Relaxed structures from a DFT study of Si on Ga's site at the intrinsic stacking fault on (111) in GaN (F-43m)

They can include metastable forms and reference structures, such as a clean host or a free molecule. Learned potentials proposed many of the starting structures, and made any amorphous part.

A guest at one site (Ga95N96Si, charge +1), relaxed in r2SCAN:
192
Lattice="9.543 -5.5097 0 0 11.0193 0 0 0 20.7713" pbc="T T T"
Ga 7.947 -2.751 0.009
Ga 6.364 0.001 0.005
Ga 9.542 0.002 0.005
Ga 4.778 2.759 0.009
Ga 7.953 2.753 0.005
Ga 3.183 5.511 0.005
Ga 6.361 5.511 0.005
Ga 1.591 8.258 0.009
Ga 4.772 8.263 0.005
N 4.768 -2.754 1.947
N 7.951 -2.753 1.948
N 0.013 0.007 1.92
N 3.169 0.007 1.92
N 6.36 0.003 1.947
N 1.591 2.741 1.92
N 4.774 2.757 1.949
N 7.957 2.756 1.947
N -0.001 5.506 1.947
N 3.183 5.506 1.947
N 6.365 5.513 1.947
N 1.591 8.262 1.949
Ga 6.36 -3.671 2.603
Ga 9.542 -3.672 2.595
Ga 4.767 -0.915 2.592
Ga 7.95 -0.917 2.603
Ga 3.183 1.838 2.595
Ga 6.365 1.839 2.603
Ga 1.591 4.585 2.592
Ga 4.775 4.593 2.603
Ga 7.958 4.595 2.592
Ga 0.001 7.343 2.603
Ga 3.181 7.343 2.603
Ga 1.591 10.099 2.595
N 6.361 -3.672 4.547
N 1.591 -0.917 4.539
N 4.767 -0.915 4.538
N 7.951 -0.917 4.547
N 0.001 1.836 4.539
N 3.181 1.836 4.539
N 6.364 1.838 4.547
N 1.591 4.586 4.538
N 4.774 4.592 4.547
N 7.958 4.595 4.538
N 0.001 7.345 4.547
N 3.181 7.345 4.547
Ga 7.953 -4.59 5.195
Ga 3.18 -1.837 5.195
Ga 6.359 -1.834 5.195
Ga 1.591 0.919 5.194
Ga 4.772 0.92 5.195
Ga 7.953 0.919 5.2
Ga -0.001 3.673 5.195
Ga 3.183 3.673 5.195
Ga 6.366 3.676 5.195
Ga 1.591 6.424 5.195
Ga 4.772 6.428 5.2
Ga 0.002 9.183 5.195
N 7.954 -4.591 7.143
N 3.181 -1.836 7.143
N 6.361 -1.835 7.143
N 1.591 0.919 7.142
N 4.772 0.919 7.143
N 7.953 0.919 7.148
N 0.001 3.673 7.143
N 3.181 3.673 7.143
N 6.364 3.674 7.143
N 1.591 6.426 7.143
N 4.772 6.428 7.147
N 0.001 9.183 7.143
Ga 4.772 -2.754 7.795
Ga 7.952 -2.754 7.792
Ga 0.001 0 7.793
Ga 3.181 0 7.793
Ga 6.362 0 7.795
Ga 1.591 2.755 7.793
Ga 4.773 2.756 7.792
Ga 7.954 2.756 7.795
Ga 0.001 5.509 7.795
Ga 3.181 5.509 7.795
Ga 6.363 5.51 7.795
Ga 1.591 8.264 7.792
N 4.773 -2.754 9.745
N 7.954 -2.755 9.743
N 0.001 0 9.744
N 3.182 0 9.744
N 6.362 -0.001 9.745
N 1.591 2.755 9.744
N 4.771 2.755 9.743
N 7.952 2.756 9.745
N 0.002 5.51 9.745
N 3.18 5.51 9.745
N 6.363 5.509 9.745
N 1.591 8.266 9.743
Ga 7.953 -4.591 10.387
Ga 3.181 -1.837 10.387
Ga 6.365 -1.837 10.389
Ga 1.591 0.919 10.386
Ga 4.772 0.919 10.387
Ga 7.953 0.919 10.385
Ga 0 3.673 10.387
Ga 3.182 3.673 10.387
Ga 6.36 3.672 10.389
Ga 1.591 6.431 10.389
Ga 4.772 6.428 10.385
Ga 0.001 9.183 10.387
N 3.183 -1.836 12.342
N 6.369 -1.84 12.345
N 1.591 0.919 12.342
N 4.773 0.917 12.342
N 7.953 0.919 12.337
N 0.001 3.675 12.342
N 3.181 3.675 12.342
N 6.356 3.67 12.345
N 9.542 3.673 12.342
N 1.591 6.436 12.345
N 4.772 6.428 12.337
N 7.952 6.427 12.342
Ga 4.775 -2.757 12.976
Ga 7.959 -2.758 12.985
Ga 3.183 -0.001 12.974
Ga 6.366 -0.002 12.976
Ga 1.591 2.757 12.974
Ga 4.766 2.752 12.985
Ga 7.95 2.753 12.976
Ga 0 5.514 12.976
Ga 3.182 5.514 12.976
Ga 6.359 5.508 12.976
Ga 9.542 5.509 12.974
Ga 1.591 8.272 12.985
N 4.779 -2.757 14.933
N 3.185 -0.002 14.938
N 6.368 -0.005 14.933
N 1.591 2.759 14.938
N 7.945 2.753 14.933
N 0.002 5.518 14.933
N 3.18 5.518 14.933
N 6.357 5.505 14.933
N 9.54 5.508 14.938
N 7.972 -2.765 14.956
N 4.753 2.744 14.956
N 1.591 8.286 14.956
Ga 1.591 -0.895 15.575
Ga 4.781 -0.923 15.57
Ga 7.961 -0.919 15.575
Ga 0.02 1.826 15.575
Ga 3.162 1.826 15.575
Ga 6.358 1.83 15.575
Ga 9.54 1.844 15.575
Ga 1.591 4.602 15.57
Ga 4.764 4.591 15.575
Ga 7.944 4.586 15.57
Ga 6.367 7.34 15.575
Ga 3.185 7.354 15.575
N 6.386 -3.681 17.529
N 4.776 -0.92 17.525
N 7.972 -0.934 17.529
N 6.339 1.829 17.529
N 1.591 4.596 17.525
N 4.753 4.575 17.529
N 7.949 4.59 17.525
N 0.005 7.371 17.529
N 3.177 7.371 17.529
N 1.591 -0.762 17.584
N 0.135 1.759 17.584
N 3.047 1.759 17.584
Ga 3.191 -1.819 18.186
Ga 6.371 -1.841 18.178
Si 1.591 0.919 18.176
Ga 4.761 0.902 18.186
Ga 7.953 0.919 18.175
Ga 0.02 3.673 18.186
Ga 3.162 3.673 18.186
Ga 6.354 3.669 18.178
Ga 9.534 3.691 18.186
Ga 1.591 6.438 18.178
Ga 4.772 6.428 18.175
Ga 7.963 6.411 18.186
N 1.591 0.919 19.957
N 7.956 -4.587 20.121
N 6.36 -1.835 20.122
N 9.541 -1.841 20.121
N 4.769 0.923 20.121
N 7.953 0.919 20.119
N 3.184 3.669 20.121
N 6.365 3.675 20.122
N 1.591 6.425 20.122
N 4.772 6.428 20.119
N 0.005 9.183 20.121
N 3.177 9.183 20.121
Ga 3.188 -0.004 20.753
Ga 1.591 2.763 20.753
Ga 9.537 5.506 20.753

A guest at one site (Ga95N96Si, charge +1), relaxed in r2SCAN:
192
Lattice="9.543 -5.5097 0 0 11.0193 0 0 0 20.7713" pbc="T T T"
Ga 4.78 -2.758 0.004
Ga 7.972 -2.754 0.012
Si 0 0.001 0.003
Ga 3.17 -0.016 0.012
Ga 6.362 0.001 0.001
Ga 1.57 2.755 0.012
Ga 4.763 2.751 0.004
Ga 7.943 2.774 0.012
Ga 0 5.52 0.004
Ga 3.181 5.511 0.001
Ga 6.372 5.494 0.012
Ga 1.6 8.283 0.012
N 0 0.001 1.784
N 4.769 -2.752 1.948
N 7.95 -2.758 1.947
N 3.178 0.005 1.947
N 6.362 0.001 1.945
N 1.592 2.752 1.947
N 4.774 2.758 1.948
N 7.957 2.756 1.947
N 0 5.508 1.948
N 3.181 5.511 1.945
N 6.365 5.515 1.947
N 1.586 8.266 1.947
Ga 6.356 -3.668 2.606
Ga 1.597 -0.921 2.579
Ga 4.773 -0.916 2.602
Ga 7.951 -0.916 2.602
Ga 0 1.846 2.579
Ga 3.187 1.841 2.606
Ga 6.361 1.836 2.602
Ga 1.592 4.594 2.602
Ga 4.769 4.593 2.602
Ga 7.946 4.589 2.579
Ga 0 7.34 2.606
Ga 3.181 7.345 2.602
N 6.36 -3.671 4.546
N 1.578 -0.91 4.517
N 4.769 -0.914 4.544
N 7.951 -0.921 4.544
N 0 1.823 4.517
N 3.183 1.839 4.546
N 6.366 1.839 4.544
N 1.591 4.589 4.544
N 4.774 4.595 4.544
N 7.965 4.6 4.517
N 0 7.345 4.546
N 3.177 7.348 4.544
Ga 7.951 -4.589 5.192
Ga 3.176 -1.832 5.189
Ga 6.359 -1.834 5.2
Ga 1.592 0.921 5.192
Ga 4.774 0.921 5.2
Ga 7.953 0.916 5.2
Ga 0 3.668 5.189
Ga 3.184 3.675 5.2
Ga 6.367 3.677 5.189
Ga 1.59 6.426 5.2
Ga 4.769 6.431 5.2
Ga 0 9.182 5.192
N 7.953 -4.591 7.135
N 3.176 -1.833 7.134
N 6.36 -1.835 7.144
N 1.589 0.919 7.135
N 4.773 0.921 7.144
N 7.953 0.918 7.144
N 0 3.669 7.134
N 3.182 3.675 7.144
N 6.367 3.677 7.134
N 1.59 6.428 7.144
N 4.77 6.43 7.144
N 0 9.185 7.136
Ga 4.768 -2.752 7.793
Ga 7.952 -2.755 7.793
Ga 0 0.001 7.793
Ga 3.181 0.002 7.793
Ga 6.362 0.001 7.797
Ga 1.591 2.755 7.793
Ga 4.775 2.758 7.793
Ga 7.954 2.756 7.793
Ga 0 5.507 7.793
Ga 3.181 5.511 7.797
Ga 6.362 5.512 7.793
Ga 1.589 8.265 7.793
N 4.77 -2.753 9.74
N 7.953 -2.754 9.74
N 0 0.001 9.739
N 3.18 0.001 9.74
N 6.362 0.001 9.743
N 1.59 2.755 9.74
N 4.773 2.757 9.74
N 7.953 2.757 9.74
N 0 5.509 9.74
N 3.181 5.511 9.743
N 6.363 5.511 9.74
N 1.59 8.266 9.74
Ga 7.953 -4.59 10.388
Ga 3.18 -1.835 10.389
Ga 6.362 -1.836 10.387
Ga 1.59 0.919 10.388
Ga 4.771 0.92 10.387
Ga 7.953 0.919 10.387
Ga 0 3.674 10.389
Ga 3.181 3.674 10.387
Ga 6.362 3.675 10.389
Ga 1.59 6.429 10.387
Ga 4.772 6.43 10.387
Ga 0 9.184 10.388
N 7.952 -4.59 12.339
N 3.182 -1.836 12.341
N 6.362 -1.836 12.338
N 1.59 0.919 12.339
N 4.771 0.919 12.338
N 7.953 0.92 12.338
N 0 3.676 12.341
N 3.18 3.674 12.338
N 6.361 3.674 12.341
N 1.59 6.43 12.338
N 4.772 6.429 12.338
N 0 9.184 12.339
Ga 4.774 -2.755 12.981
Ga 7.952 -2.753 12.98
Ga 0 0.001 12.98
Ga 3.181 0.001 12.98
Ga 6.362 0.001 12.977
Ga 1.591 2.756 12.98
Ga 4.769 2.755 12.981
Ga 7.952 2.755 12.98
Ga 0 5.514 12.981
Ga 3.181 5.511 12.976
Ga 6.361 5.511 12.98
Ga 1.591 8.265 12.98
N 4.778 -2.757 14.94
N 7.953 -2.752 14.938
N 0 0.001 14.938
N 3.182 0 14.938
N 6.362 0.001 14.931
N 1.59 2.757 14.938
N 4.765 2.752 14.94
N 7.951 2.756 14.938
N 0 5.518 14.94
N 3.181 5.511 14.931
N 6.361 5.51 14.938
N 1.592 8.265 14.938
Ga 6.368 -3.676 15.583
Ga 1.592 -0.918 15.572
Ga 4.775 -0.919 15.574
Ga 7.952 -0.913 15.574
Ga 0 1.84 15.572
Ga 3.175 1.834 15.583
Ga 6.358 1.836 15.574
Ga 1.59 4.597 15.574
Ga 4.768 4.591 15.574
Ga 7.951 4.592 15.572
Ga 3.184 7.345 15.574
Ga 0 7.355 15.583
N 1.594 -0.919 17.535
N 4.777 -0.922 17.531
N 7.954 -0.909 17.531
N 0 1.842 17.536
N 6.354 1.835 17.531
N 1.589 4.6 17.531
N 4.765 4.587 17.531
N 7.949 4.591 17.536
N 3.188 7.345 17.531
N 6.381 -3.683 17.553
N 3.162 1.827 17.553
N 0 7.369 17.553
Ga 7.972 -4.602 18.173
Ga 3.19 -1.841 18.168
Ga 6.37 -1.836 18.172
Ga 1.571 0.908 18.173
Ga 4.767 0.913 18.172
Ga 7.949 0.927 18.172
Ga 0 3.685 18.167
Ga 3.173 3.674 18.172
Ga 6.353 3.669 18.168
Ga 1.594 6.437 18.172
Ga 4.776 6.422 18.172
Ga 0 9.207 18.173
N 6.381 -1.852 20.127
N 3.185 -1.838 20.122
N 4.748 0.911 20.127
N 7.957 0.944 20.127
N 0 3.679 20.122
N 3.162 3.658 20.127
N 6.358 3.672 20.122
N 4.795 6.421 20.127
N 1.586 6.454 20.127
N 8.087 -4.668 20.181
N 1.456 0.842 20.181
N 0 9.34 20.181
